Relaxed structures from a DFT study of F on C's site at the Si core of the basal 30° Shockley partial in SiC (P63mc)

They can include metastable forms and reference structures, such as a clean host or a free molecule. Learned potentials proposed many of the starting structures, and made any amorphous part.

The defect in the dipole's cell (C447FSi448, charge +1), relaxed in r2SCAN:
896
Lattice="19.1785 -20.1684 -0.681 18.2296 20.1684 0.7312 0 0 12.3107" pbc="T T T"
C 20.721 -0.31 0.018
Si 11.868 0.265 0.048
Si 17.148 0.312 0.036
Si 20.823 -2.198 0.136
C 15.398 -0.329 0.09
C 17.26 -17.955 0.19
Si 20.832 -17.332 0.193
C 20.884 -15.442 0.248
C 20.899 -5.352 0.242
Si 19.106 -4.727 0.231
C 19.058 -2.832 0.161
C 24.452 -2.796 0.185
Si 15.493 -2.218 0.196
Si 26.232 -2.138 0.206
Si 27.648 0.637 0.225
C 15.547 -15.431 0.293
Si 19.112 -14.807 0.262
C 19.139 -12.912 0.293
C 24.5 -12.928 0.312
Si 15.583 -12.283 0.332
Si 20.924 -12.29 0.292
C 15.591 -10.401 0.33
C 20.931 -10.398 0.302
Si 17.368 -9.769 0.305
Si 22.712 -9.765 0.321
C 17.362 -7.877 0.286
C 22.706 -7.862 0.314
Si 15.582 -7.257 0.302
Si 20.918 -7.244 0.283
C 15.563 -5.373 0.274
Si 13.782 -4.753 0.314
Si 24.473 -4.697 0.275
C 13.743 -2.861 0.278
Si 10.249 -2.316 0.338
C 13.802 -12.898 0.374
C 10.256 -10.383 0.435
C 26.287 -10.407 0.379
Si 12.036 -9.767 0.383
Si 28.07 -9.777 0.443
C 12.032 -7.888 0.361
Si 10.252 -7.28 0.422
Si 26.281 -7.224 0.386
C 10.248 -5.41 0.424
C 26.28 -5.308 0.353
C 28.066 -7.86 0.465
Si 8.477 -4.782 0.497
Si 29.886 -4.711 0.525
C 8.485 -2.904 0.535
C 29.894 -2.76 0.544
C 31.662 -5.344 0.578
Si 4.995 -2.22 0.648
Si 8.665 0.248 0.591
C 3.215 -2.843 0.661
Si 31.715 -2.165 0.655
C 5.068 -0.327 0.746
C 31.745 -0.262 0.796
Si 3.32 0.313 0.773
Si 35.405 0.325 0.828
C 3.421 2.203 0.87
Si 7.048 2.786 0.936
Si 29.982 0.474 1.027
C 8.846 2.114 0.988
Si 33.734 2.852 0.969
C 7.088 4.684 0.993
Si 5.301 5.336 0.962
Si 7.11 7.856 1.037
C 30.192 2.329 1.095
Si 10.698 5.293 1.12
Si 32.014 5.383 1.086
C 10.69 7.209 1.12
Si 28.468 3.036 1.203
C 28.482 4.87 1.194
C 26.703 7.314 1.245
Si 12.473 7.848 1.202
Si 28.485 7.916 1.186
C 12.464 9.751 1.21
Si 24.924 10.405 1.234
C 24.927 12.285 1.227
Si 12.468 12.918 1.236
C 25.005 2.257 1.342
C 12.498 4.682 1.258
C 23.183 4.756 1.335
Si 16.078 5.348 1.329
Si 26.699 5.444 1.261
C 16.053 7.245 1.283
C 21.383 7.266 1.315
Si 17.828 7.875 1.305
Si 23.151 7.903 1.292
C 17.817 9.766 1.291
C 23.148 9.781 1.27
Si 14.247 10.387 1.256
Si 19.596 10.4 1.293
C 14.249 12.292 1.273
C 19.601 12.294 1.298
Si 17.825 12.915 1.304
Si 23.156 12.912 1.271
C 17.847 14.806 1.331
C 23.171 14.794 1.3
Si 16.077 15.438 1.327
Si 21.407 15.432 1.333
C 14.342 2.189 1.425
C 19.711 2.216 1.436
Si 12.525 2.784 1.355
Si 17.92 2.837 1.432
Si 23.225 2.868 1.389
C 17.867 4.726 1.362
Si 21.404 5.375 1.351
C 16.121 17.335 1.385
Si 17.915 17.965 1.407
C 23.363 -0.295 1.537
Si 19.812 0.321 1.541
Si 25.103 0.358 1.464
C 17.986 19.861 1.487
C 18.064 -0.321 1.579
Si 14.454 0.298 1.603
C 19.925 -17.958 1.716
Si 18.163 -17.325 1.737
C 16.397 -2.845 1.734
C 21.738 -2.821 1.696
Si 18.153 -2.209 1.688
Si 23.508 -2.179 1.69
C 12.664 -0.351 1.696
C 18.211 -15.437 1.795
Si 16.445 -14.8 1.831
Si 21.791 -14.815 1.796
C 21.817 -12.916 1.828
Si 18.251 -12.287 1.838
Si 23.605 -12.296 1.849
C 18.259 -10.4 1.842
Si 20.038 -9.767 1.838
C 20.03 -7.871 1.824
Si 18.247 -7.251 1.817
C 18.227 -5.363 1.781
C 23.583 -5.335 1.815
Si 16.442 -4.737 1.795
Si 21.782 -4.717 1.775
C 27.198 -2.717 1.819
Si 12.829 -2.232 1.809
C 16.468 -12.909 1.861
Si 12.924 -12.263 1.927
C 12.928 -10.389 1.914
C 23.608 -10.398 1.866
Si 14.703 -9.765 1.872
Si 25.391 -9.766 1.909
C 14.695 -7.876 1.85
C 25.386 -7.852 1.913
Si 12.913 -7.261 1.888
Si 23.595 -7.233 1.857
C 12.894 -5.376 1.87
Si 11.113 -4.755 1.946
Si 27.186 -4.657 1.899
Si 9.362 -9.766 1.983
C 9.361 -7.893 1.967
Si 7.587 -7.272 2.026
Si 28.964 -7.231 2.02
C 7.596 -5.397 2.047
C 28.971 -5.315 2.031
C 11.067 -2.829 1.952
Si 5.836 -4.747 2.104
Si 32.574 -4.715 2.14
Si 7.663 -2.257 2.117
Si 29.02 -2.13 2.132
C 5.873 -2.854 2.161
C 32.605 -2.809 2.191
Si 2.343 -2.208 2.209
Si 34.414 -2.195 2.244
C 7.823 -0.366 2.195
C 2.411 -0.313 2.287
C 34.479 -0.298 2.342
Si 0.659 0.321 2.307
Si 6.022 0.287 2.275
Si 32.712 0.348 2.381
C 6.122 2.174 2.442
Si 4.341 2.819 2.427
Si 27.589 0.596 2.51
C 32.832 2.232 2.502
C 4.392 4.712 2.485
C 29.223 -0.273 2.558
Si 9.78 2.725 2.619
Si 31.096 2.906 2.612
C 9.791 4.644 2.623
C 31.126 4.781 2.643
Si 8 5.306 2.557
C 8.007 7.219 2.581
Si 9.792 7.844 2.648
Si 29.37 5.449 2.723
C 29.376 7.317 2.721
C 9.786 9.752 2.672
Si 11.568 10.387 2.738
C 27.61 2.421 2.772
C 25.821 4.81 2.819
Si 13.396 5.326 2.799
C 13.376 7.229 2.757
C 24.04 7.291 2.83
Si 15.155 7.864 2.808
Si 25.813 7.916 2.79
C 15.143 9.759 2.802
C 20.485 9.772 2.831
C 25.813 9.786 2.767
Si 16.924 10.394 2.826
Si 22.26 10.406 2.814
C 11.567 12.299 2.76
C 16.928 12.293 2.837
C 22.265 12.294 2.813
Si 15.149 12.916 2.822
Si 20.493 12.916 2.838
C 15.169 14.813 2.848
C 11.607 2.135 2.897
C 22.359 2.231 2.945
Si 25.839 2.942 2.859
C 15.192 4.712 2.869
C 20.528 4.737 2.901
Si 18.746 5.361 2.894
Si 24.047 5.408 2.859
C 18.721 7.255 2.852
Si 20.493 7.886 2.85
C 20.513 14.803 2.866
Si 18.746 15.437 2.88
C 18.788 17.331 2.935
C 26.023 -0.248 3.047
C 17.041 2.206 2.98
Si 15.241 2.823 2.953
Si 20.577 2.849 2.962
C 15.407 -0.334 3.134
C 20.705 -0.311 3.099
Si 17.153 0.311 3.093
Si 22.451 0.337 3.056
C 19.053 -2.833 3.241
Si 20.817 -2.199 3.215
C 17.264 -17.954 3.265
Si 20.833 -17.332 3.267
C 20.885 -15.442 3.325
Si 19.112 -14.807 3.339
C 15.564 -5.373 3.349
C 20.897 -5.354 3.32
Si 19.104 -4.728 3.309
C 13.744 -2.865 3.335
C 24.445 -2.789 3.265
Si 15.493 -2.221 3.261
Si 26.223 -2.119 3.291
Si 11.792 0.255 3.297
C 15.551 -15.428 3.371
C 19.138 -12.913 3.371
C 24.498 -12.925 3.389
Si 15.586 -12.28 3.41
Si 20.924 -12.29 3.369
C 15.593 -10.398 3.405
C 20.931 -10.398 3.38
Si 17.37 -9.768 3.382
Si 22.712 -9.766 3.398
C 12.033 -7.887 3.439
C 17.363 -7.877 3.362
C 22.705 -7.864 3.391
Si 15.583 -7.257 3.379
Si 20.917 -7.245 3.361
C 26.28 -5.302 3.426
Si 13.783 -4.755 3.387
Si 24.475 -4.692 3.353
C 13.807 -12.889 3.457
C 10.255 -10.379 3.516
C 26.287 -10.407 3.456
Si 12.036 -9.767 3.46
Si 28.069 -9.775 3.519
C 28.065 -7.859 3.539
Si 10.252 -7.282 3.491
Si 26.282 -7.218 3.46
C 10.247 -5.412 3.495
Si 8.475 -4.787 3.586
Si 29.891 -4.701 3.605
C 8.473 -2.915 3.646
Si 10.228 -2.314 3.599
C 31.668 -5.349 3.655
C 3.216 -2.843 3.731
C 29.928 -2.801 3.657
Si 4.997 -2.22 3.716
Si 31.738 -2.181 3.751
C 5.078 -0.326 3.789
Si 3.325 0.312 3.829
Si 8.592 0.262 3.84
C 31.848 -0.286 3.925
Si 35.408 0.325 3.897
C 3.423 2.202 3.944
Si 30.1 0.37 4.042
Si 7.034 2.801 4.021
Si 33.74 2.854 4.042
Si 5.298 5.341 4.041
C 8.81 2.138 4.084
C 30.202 2.259 4.142
C 7.08 4.694 4.073
Si 7.11 7.856 4.114
C 10.217 -0.505 4.161
Si 10.7 5.293 4.194
Si 32.023 5.396 4.168
C 10.691 7.208 4.195
Si 28.476 2.966 4.277
C 12.504 4.686 4.329
C 28.488 4.831 4.274
Si 26.709 5.432 4.339
C 26.708 7.307 4.322
Si 12.473 7.848 4.279
Si 28.485 7.921 4.267
C 12.464 9.751 4.286
C 23.148 9.781 4.349
Si 14.248 10.387 4.334
Si 24.924 10.407 4.312
C 24.927 12.287 4.304
Si 12.471 12.92 4.313
Si 23.156 12.912 4.347
C 24.991 2.267 4.417
Si 12.538 2.794 4.426
C 17.866 4.725 4.441
C 23.18 4.759 4.413
Si 16.077 5.347 4.407
Si 21.402 5.377 4.428
C 16.052 7.244 4.36
C 21.383 7.268 4.392
Si 17.828 7.875 4.383
Si 23.151 7.903 4.37
C 17.817 9.766 4.368
Si 19.595 10.4 4.371
C 14.251 12.29 4.351
C 19.601 12.294 4.376
Si 17.825 12.915 4.381
C 17.848 14.806 4.408
C 23.171 14.795 4.373
Si 16.077 15.439 4.401
Si 21.408 15.433 4.408
Si 25.086 0.374 4.534
C 14.359 2.191 4.497
C 19.707 2.215 4.516
Si 17.917 2.835 4.511
Si 23.218 2.872 4.465
C 16.121 17.337 4.455
Si 17.915 17.965 4.481
C 23.35 -0.29 4.606
Si 19.8 0.32 4.622
C 17.988 19.861 4.56
C 18.045 -0.32 4.66
Si 14.539 0.297 4.665
C 19.929 -17.96 4.793
Si 18.167 -17.328 4.814
C 16.385 -2.841 4.813
C 21.732 -2.822 4.773
Si 18.145 -2.208 4.767
Si 23.499 -2.175 4.766
C 12.849 -0.366 4.753
C 18.213 -15.439 4.873
Si 16.447 -14.801 4.909
Si 21.787 -14.812 4.875
C 16.469 -12.91 4.94
C 21.815 -12.915 4.906
Si 18.251 -12.288 4.916
Si 23.604 -12.297 4.927
C 18.258 -10.4 4.92
C 23.608 -10.399 4.944
Si 20.037 -9.768 4.916
C 14.706 -7.89 4.928
C 20.029 -7.872 4.902
Si 18.245 -7.251 4.896
Si 23.595 -7.234 4.932
C 12.928 -5.415 4.948
C 18.223 -5.363 4.86
C 23.582 -5.337 4.89
Si 16.437 -4.736 4.873
Si 21.781 -4.718 4.852
C 27.194 -2.733 4.891
Si 12.875 -2.26 4.883
Si 12.925 -12.264 5.006
C 12.929 -10.39 4.994
Si 14.707 -9.772 4.95
Si 25.391 -9.766 4.985
C 9.363 -7.885 5.046
C 25.386 -7.852 4.988
Si 12.93 -7.282 4.966
Si 11.153 -4.834 5.021
Si 27.185 -4.664 4.971
C 11.167 -3.006 5.022
Si 9.363 -9.763 5.063
Si 7.586 -7.273 5.106
Si 28.963 -7.235 5.095
C 7.588 -5.402 5.127
C 28.97 -5.328 5.105
Si 5.826 -4.753 5.183
Si 32.584 -4.728 5.215
C 5.84 -2.868 5.241
Si 7.6 -2.25 5.199
Si 29.016 -2.148 5.193
C 32.634 -2.83 5.273
Si 2.351 -2.208 5.285
Si 34.433 -2.201 5.323
C 7.612 -0.357 5.295
C 2.431 -0.313 5.362
C 34.527 -0.306 5.427
Si 0.67 0.318 5.382
Si 5.925 0.303 5.366
C 29.15 -0.261 5.521
Si 32.782 0.335 5.452
C 6.097 2.188 5.522
Si 4.33 2.831 5.507
C 32.849 2.225 5.577
C 4.385 4.719 5.563
Si 8.002 5.306 5.633
Si 9.799 2.738 5.686
Si 31.104 2.88 5.658
C 9.796 4.651 5.7
C 31.128 4.763 5.711
C 8.007 7.218 5.659
Si 9.793 7.842 5.725
C 9.786 9.75 5.748
C 27.589 2.384 5.809
Si 29.374 5.439 5.789
C 13.374 7.226 5.835
C 29.378 7.31 5.795
C 25.814 9.786 5.845
Si 11.569 10.386 5.814
C 11.568 12.296 5.836
C 10.243 -0.514 5.9
Si 25.833 2.938 5.922
C 15.191 4.712 5.949
C 25.821 4.805 5.895
Si 13.394 5.323 5.879
Si 24.048 5.407 5.935
C 18.722 7.255 5.929
C 24.041 7.289 5.907
Si 15.154 7.862 5.886
Si 20.493 7.886 5.928
Si 25.815 7.913 5.866
C 15.143 9.757 5.879
C 20.485 9.772 5.909
Si 16.925 10.392 5.904
Si 22.261 10.406 5.892
C 16.93 12.29 5.915
C 22.266 12.295 5.89
Si 15.153 12.911 5.899
Si 20.494 12.917 5.915
C 15.177 14.806 5.925
C 20.515 14.804 5.943
C 11.638 2.154 5.956
C 22.36 2.231 6.024
Si 15.237 2.822 6.034
Si 20.578 2.848 6.041
C 20.529 4.737 5.979
Si 18.746 5.361 5.972
Si 18.748 15.437 5.956
C 18.792 17.332 6.01
C 25.944 -0.284 6.066
Si 22.451 0.337 6.131
Si 27.581 0.563 6.146
C 17.039 2.206 6.063
C 15.399 -0.329 6.246
C 20.707 -0.312 6.177
Si 11.869 0.265 6.203
Si 17.149 0.311 6.192
C 17.269 -17.958 6.345
Si 20.832 -17.333 6.348
C 19.053 -2.834 6.317
C 24.431 -2.803 6.341
Si 20.816 -2.2 6.293
Si 26.202 -2.139 6.346
C 20.884 -15.443 6.404
Si 19.112 -14.808 6.417
C 19.139 -12.914 6.449
Si 20.924 -12.29 6.447
C 17.362 -7.878 6.442
Si 20.917 -7.245 6.438
C 15.563 -5.373 6.43
C 20.897 -5.354 6.398
Si 19.104 -4.728 6.386
Si 24.469 -4.701 6.429
C 13.743 -2.861 6.434
Si 15.493 -2.218 6.352
C 15.551 -15.434 6.45
C 13.804 -12.904 6.536
C 24.499 -12.929 6.467
Si 15.584 -12.285 6.489
C 15.591 -10.402 6.486
C 20.93 -10.399 6.458
C 26.285 -10.41 6.533
Si 12.035 -9.768 6.54
Si 17.368 -9.77 6.461
Si 22.712 -9.766 6.476
C 12.032 -7.888 6.517
C 22.705 -7.863 6.469
Si 15.582 -7.258 6.458
Si 26.282 -7.223 6.536
C 26.278 -5.307 6.502
Si 13.782 -4.753 6.47
Si 10.249 -2.316 6.494
C 10.256 -10.385 6.593
Si 28.068 -9.78 6.595
C 28.063 -7.869 6.614
Si 10.252 -7.28 6.578
C 10.248 -5.41 6.58
C 31.674 -5.36 6.73
Si 8.477 -4.782 6.653
Si 29.897 -4.718 6.665
C 8.485 -2.904 6.691
C 29.945 -2.818 6.712
Si 8.664 0.248 6.746
C 3.214 -2.843 6.815
Si 4.994 -2.22 6.803
Si 31.758 -2.201 6.813
C 5.068 -0.327 6.901
Si 3.319 0.312 6.928
C 31.887 -0.303 6.967
Si 30.154 0.347 7.012
Si 35.429 0.322 6.977
C 3.42 2.202 7.026
C 8.845 2.114 7.143
Si 7.048 2.786 7.091
Si 33.744 2.849 7.118
C 7.088 4.683 7.149
Si 5.301 5.335 7.117
C 30.204 2.241 7.193
Si 32.018 5.376 7.243
Si 7.11 7.854 7.192
Si 28.481 2.978 7.322
C 28.491 4.831 7.34
Si 10.698 5.293 7.275
C 10.69 7.208 7.274
Si 28.486 7.912 7.343
C 12.498 4.682 7.413
Si 26.709 5.427 7.412
C 16.053 7.244 7.437
C 26.708 7.302 7.399
Si 12.473 7.847 7.357
Si 23.153 7.9 7.448
C 12.465 9.748 7.363
C 17.818 9.764 7.446
C 23.148 9.779 7.427
Si 14.249 10.383 7.411
Si 19.596 10.399 7.448
Si 24.924 10.404 7.39
C 14.254 12.286 7.428
C 24.926 12.284 7.383
Si 12.474 12.911 7.389
Si 23.156 12.911 7.427
C 25.002 2.252 7.493
Si 12.525 2.784 7.51
Si 23.224 2.867 7.543
C 17.867 4.725 7.518
C 23.184 4.754 7.49
Si 16.078 5.348 7.484
Si 21.404 5.374 7.506
C 21.384 7.266 7.47
Si 17.828 7.875 7.46
C 19.602 12.293 7.453
Si 17.828 12.913 7.458
C 17.852 14.804 7.486
C 23.171 14.794 7.455
Si 16.083 15.434 7.479
Si 21.407 15.432 7.488
C 16.132 17.331 7.535
Si 25.075 0.353 7.611
C 14.342 2.189 7.58
C 19.71 2.216 7.595
Si 17.92 2.837 7.589
Si 17.923 17.963 7.56
C 18.003 19.858 7.641
C 18.065 -0.321 7.738
C 23.348 -0.299 7.697
Si 19.812 0.321 7.702
Si 18.152 -2.209 7.846
Si 23.499 -2.184 7.845
Si 14.454 0.298 7.759
C 19.926 -17.96 7.874
Si 18.165 -17.328 7.895
C 18.226 -5.364 7.938
Si 21.78 -4.72 7.93
C 16.396 -2.845 7.891
C 21.732 -2.824 7.853
C 12.664 -0.351 7.851
C 18.213 -15.44 7.952
Si 16.446 -14.803 7.987
Si 21.79 -14.816 7.952
C 16.47 -12.913 8.018
C 21.816 -12.917 7.984
Si 18.251 -12.289 7.994
Si 23.604 -12.297 8.004
C 18.259 -10.401 7.998
C 23.608 -10.399 8.021
Si 14.701 -9.768 8.028
Si 20.038 -9.768 7.994
C 14.694 -7.879 8.006
C 20.03 -7.872 7.98
Si 12.912 -7.262 8.043
Si 18.247 -7.252 7.974
Si 23.595 -7.236 8.011
C 12.894 -5.377 8.026
C 23.581 -5.339 7.97
Si 16.442 -4.737 7.951
Si 27.189 -4.674 8.041
C 27.21 -2.733 7.957
Si 12.829 -2.232 7.965
Si 12.922 -12.271 8.083
C 12.926 -10.396 8.07
Si 9.362 -9.769 8.139
Si 25.391 -9.768 8.062
C 9.36 -7.894 8.123
C 25.385 -7.856 8.065
Si 11.113 -4.755 8.102
C 11.067 -2.829 8.108
Si 7.587 -7.272 8.181
Si 28.962 -7.251 8.165
C 7.596 -5.397 8.202
C 28.971 -5.35 8.167
Si 29.054 -2.194 8.233
Si 5.836 -4.748 8.26
Si 32.589 -4.742 8.288
C 5.872 -2.854 8.317
C 32.641 -2.841 8.347
Si 7.663 -2.257 8.272
C 7.823 -0.366 8.35
Si 2.344 -2.208 8.366
Si 34.44 -2.209 8.4
C 2.413 -0.314 8.445
Si 6.021 0.287 8.43
C 29.291 -0.314 8.523
C 34.533 -0.313 8.503
Si 0.662 0.319 8.467
Si 32.794 0.323 8.516
Si 27.638 0.548 8.497
C 6.122 2.174 8.598
Si 4.341 2.819 8.582
C 4.391 4.712 8.641
C 32.846 2.21 8.655
Si 31.098 2.852 8.729
Si 8 5.305 8.712
C 8.006 7.218 8.736
Si 9.78 2.725 8.774
C 9.79 4.643 8.778
C 31.119 4.736 8.795
Si 9.792 7.842 8.803
C 9.786 9.749 8.826
C 27.628 2.36 8.887
Si 29.365 5.418 8.872
C 13.376 7.228 8.912
C 29.376 7.294 8.874
Si 25.817 7.907 8.944
C 25.814 9.78 8.922
Si 11.57 10.381 8.892
C 11.57 12.289 8.913
Si 25.856 2.919 9.001
C 15.193 4.712 9.024
C 25.831 4.791 8.97
Si 13.396 5.326 8.954
Si 18.747 5.36 9.05
Si 24.055 5.399 9.013
C 18.722 7.255 9.007
C 24.044 7.283 8.985
Si 15.155 7.861 8.964
Si 20.493 7.885 9.006
C 15.145 9.755 8.957
C 20.485 9.771 8.987
Si 16.926 10.39 8.981
Si 22.26 10.405 8.969
C 16.933 12.288 8.992
C 22.265 12.293 8.968
Si 15.156 12.906 8.976
Si 20.494 12.915 8.993
C 15.182 14.801 9.003
C 20.513 14.802 9.022
Si 18.747 15.435 9.036
C 11.607 2.135 9.052
C 17.041 2.206 9.137
C 22.366 2.229 9.103
Si 15.241 2.823 9.108
Si 20.581 2.847 9.119
C 20.53 4.735 9.057
C 18.789 17.33 9.092
C 26.076 -0.257 9.16
Si 22.463 0.336 9.222
C 15.407 -0.333 9.291
C 20.714 -0.311 9.262
Si 17.153 0.311 9.25
C 17.263 -17.958 9.425
Si 20.833 -17.333 9.425
C 19.055 -2.833 9.398
C 24.453 -2.793 9.414
Si 15.493 -2.221 9.417
Si 20.82 -2.198 9.374
Si 26.231 -2.129 9.416
C 15.549 -15.435 9.526
C 20.885 -15.443 9.482
Si 19.112 -14.808 9.495
C 19.139 -12.914 9.527
C 24.497 -12.926 9.545
Si 20.924 -12.29 9.525
C 20.931 -10.399 9.535
Si 17.368 -9.771 9.537
C 17.362 -7.878 9.518
C 22.705 -7.864 9.547
Si 15.582 -7.259 9.535
Si 20.917 -7.245 9.517
C 15.564 -5.374 9.504
C 20.898 -5.353 9.477
Si 13.783 -4.755 9.542
Si 19.105 -4.728 9.466
Si 24.474 -4.697 9.504
C 13.744 -2.865 9.49
Si 11.792 0.255 9.452
C 13.804 -12.905 9.609
Si 15.584 -12.286 9.564
C 15.591 -10.403 9.56
C 26.286 -10.408 9.612
Si 12.035 -9.769 9.615
Si 22.712 -9.766 9.554
C 12.032 -7.889 9.594
Si 10.251 -7.282 9.646
Si 26.281 -7.229 9.611
C 26.278 -5.315 9.573
C 10.255 -10.385 9.669
Si 28.069 -9.78 9.675
C 28.066 -7.864 9.695
C 10.247 -5.412 9.65
Si 8.475 -4.787 9.741
Si 29.908 -4.776 9.717
C 29.962 -2.898 9.748
C 31.685 -5.377 9.807
C 8.473 -2.915 9.801
Si 10.228 -2.315 9.754
C 3.215 -2.843 9.888
Si 4.996 -2.22 9.872
Si 31.768 -2.232 9.886
C 5.078 -0.326 9.945
Si 30.226 0.341 9.928
C 31.892 -0.328 10.046
Si 3.325 0.312 9.986
Si 8.592 0.262 9.996
Si 35.414 0.321 10.067
C 3.423 2.201 10.101
C 8.81 2.138 10.24
Si 7.034 2.801 10.176
Si 33.738 2.848 10.2
C 7.08 4.693 10.228
Si 5.298 5.341 10.196
C 10.217 -0.505 10.316
C 30.187 2.166 10.307
Si 10.7 5.293 10.349
Si 32.017 5.375 10.321
Si 7.109 7.854 10.27
Si 28.465 2.912 10.422
C 28.489 4.789 10.424
C 10.69 7.208 10.351
Si 12.473 7.846 10.435
Si 28.485 7.913 10.418
C 12.465 9.748 10.442
C 12.503 4.686 10.484
Si 26.711 5.416 10.492
C 16.052 7.243 10.516
C 21.385 7.265 10.547
C 26.711 7.295 10.477
Si 17.828 7.874 10.538
Si 23.153 7.9 10.524
C 17.817 9.764 10.524
C 23.148 9.779 10.503
Si 14.251 10.38 10.489
Si 19.596 10.399 10.526
Si 24.924 10.405 10.466
C 14.258 12.28 10.505
C 19.602 12.293 10.532
C 24.927 12.286 10.459
Si 12.48 12.899 10.466
Si 17.827 12.913 10.537
Si 23.156 12.912 10.502
C 23.171 14.795 10.528
C 25.018 2.261 10.57
Si 12.538 2.794 10.582
Si 23.234 2.865 10.619
C 17.867 4.724 10.596
C 23.187 4.753 10.567
Si 16.077 5.346 10.563
Si 21.406 5.373 10.583
C 17.849 14.804 10.566
Si 16.08 15.434 10.56
Si 21.408 15.432 10.564
C 16.125 17.332 10.62
Si 17.919 17.963 10.642
Si 25.163 0.371 10.684
C 14.359 2.191 10.652
C 19.709 2.215 10.672
Si 17.918 2.835 10.667
C 17.992 19.858 10.726
C 18.048 -0.319 10.816
C 23.403 -0.287 10.765
Si 14.538 0.297 10.821
Si 19.804 0.32 10.779
C 21.745 -2.818 10.928
Si 18.146 -2.208 10.923
Si 23.518 -2.174 10.922
C 12.848 -0.366 10.908
C 19.928 -17.96 10.951
Si 18.164 -17.328 10.972
C 18.212 -15.439 11.029
Si 21.788 -14.812 11.031
C 18.223 -5.363 11.016
C 23.585 -5.336 11.046
Si 16.437 -4.736 11.029
Si 21.785 -4.716 11.007
C 16.386 -2.841 10.969
C 27.19 -2.763 11.033
Si 12.874 -2.259 11.039
F 29.247 -0.716 11.009
Si 16.445 -14.802 11.064
C 16.468 -12.911 11.094
C 21.815 -12.914 11.062
Si 18.251 -12.288 11.071
Si 23.604 -12.297 11.082
C 12.927 -10.392 11.147
C 18.258 -10.401 11.075
C 23.608 -10.399 11.1
Si 14.706 -9.773 11.105
Si 20.037 -9.768 11.072
Si 25.392 -9.767 11.142
C 14.705 -7.891 11.083
C 20.029 -7.871 11.057
C 25.388 -7.852 11.145
Si 12.93 -7.282 11.121
Si 18.245 -7.251 11.051
Si 23.596 -7.234 11.089
C 12.928 -5.416 11.103
Si 27.167 -4.703 11.121
Si 12.922 -12.268 11.157
Si 9.364 -9.764 11.216
C 9.363 -7.886 11.201
Si 11.153 -4.834 11.176
C 11.167 -3.006 11.177
Si 29.013 -2.45 11.235
Si 7.586 -7.274 11.26
Si 28.964 -7.244 11.252
C 7.588 -5.402 11.282
C 28.973 -5.327 11.254
Si 5.826 -4.754 11.338
Si 32.58 -4.733 11.374
C 5.84 -2.868 11.396
C 32.621 -2.828 11.438
Si 2.351 -2.208 11.444
Si 7.6 -2.25 11.354
C 7.612 -0.357 11.45
Si 34.425 -2.202 11.484
C 2.43 -0.313 11.521
Si 0.668 0.318 11.544
Si 5.926 0.303 11.521
C 34.495 -0.305 11.591
Si 32.741 0.339 11.625
C 6.098 2.188 11.678
C 32.835 2.221 11.734
Si 4.331 2.831 11.663
C 4.386 4.72 11.719
Si 9.799 2.738 11.841
Si 31.088 2.86 11.836
Si 8.002 5.307 11.789
C 8.007 7.219 11.814
C 9.796 4.651 11.855
C 31.118 4.747 11.861
Si 29.367 5.431 11.939
C 29.375 7.303 11.946
Si 9.792 7.842 11.881
C 9.786 9.75 11.905
C 27.599 2.399 11.996
Si 13.394 5.323 12.035
C 13.374 7.226 11.992
Si 15.154 7.861 12.043
Si 25.815 7.912 12.019
C 15.143 9.756 12.037
C 25.814 9.785 11.997
Si 11.569 10.383 11.971
Si 22.261 10.406 12.046
C 11.569 12.294 11.993
C 22.266 12.294 12.046
C 10.243 -0.514 12.056
C 11.638 2.154 12.112
Si 25.838 2.939 12.087
C 15.191 4.712 12.105
C 20.531 4.736 12.133
C 25.821 4.806 12.053
Si 18.748 5.36 12.127
Si 24.049 5.407 12.091
C 18.722 7.255 12.085
C 24.04 7.289 12.062
Si 20.494 7.885 12.083
C 20.485 9.772 12.065
Si 16.925 10.392 12.06
C 16.93 12.29 12.071
Si 15.152 12.91 12.055
Si 20.494 12.916 12.071
C 15.173 14.805 12.083
C 20.515 14.804 12.099
Si 18.748 15.436 12.114
C 26.041 -0.284 12.234
C 17.038 2.206 12.218
C 22.369 2.23 12.177
Si 15.237 2.822 12.189
Si 20.583 2.847 12.194
C 18.792 17.332 12.171
Si 22.474 0.336 12.283
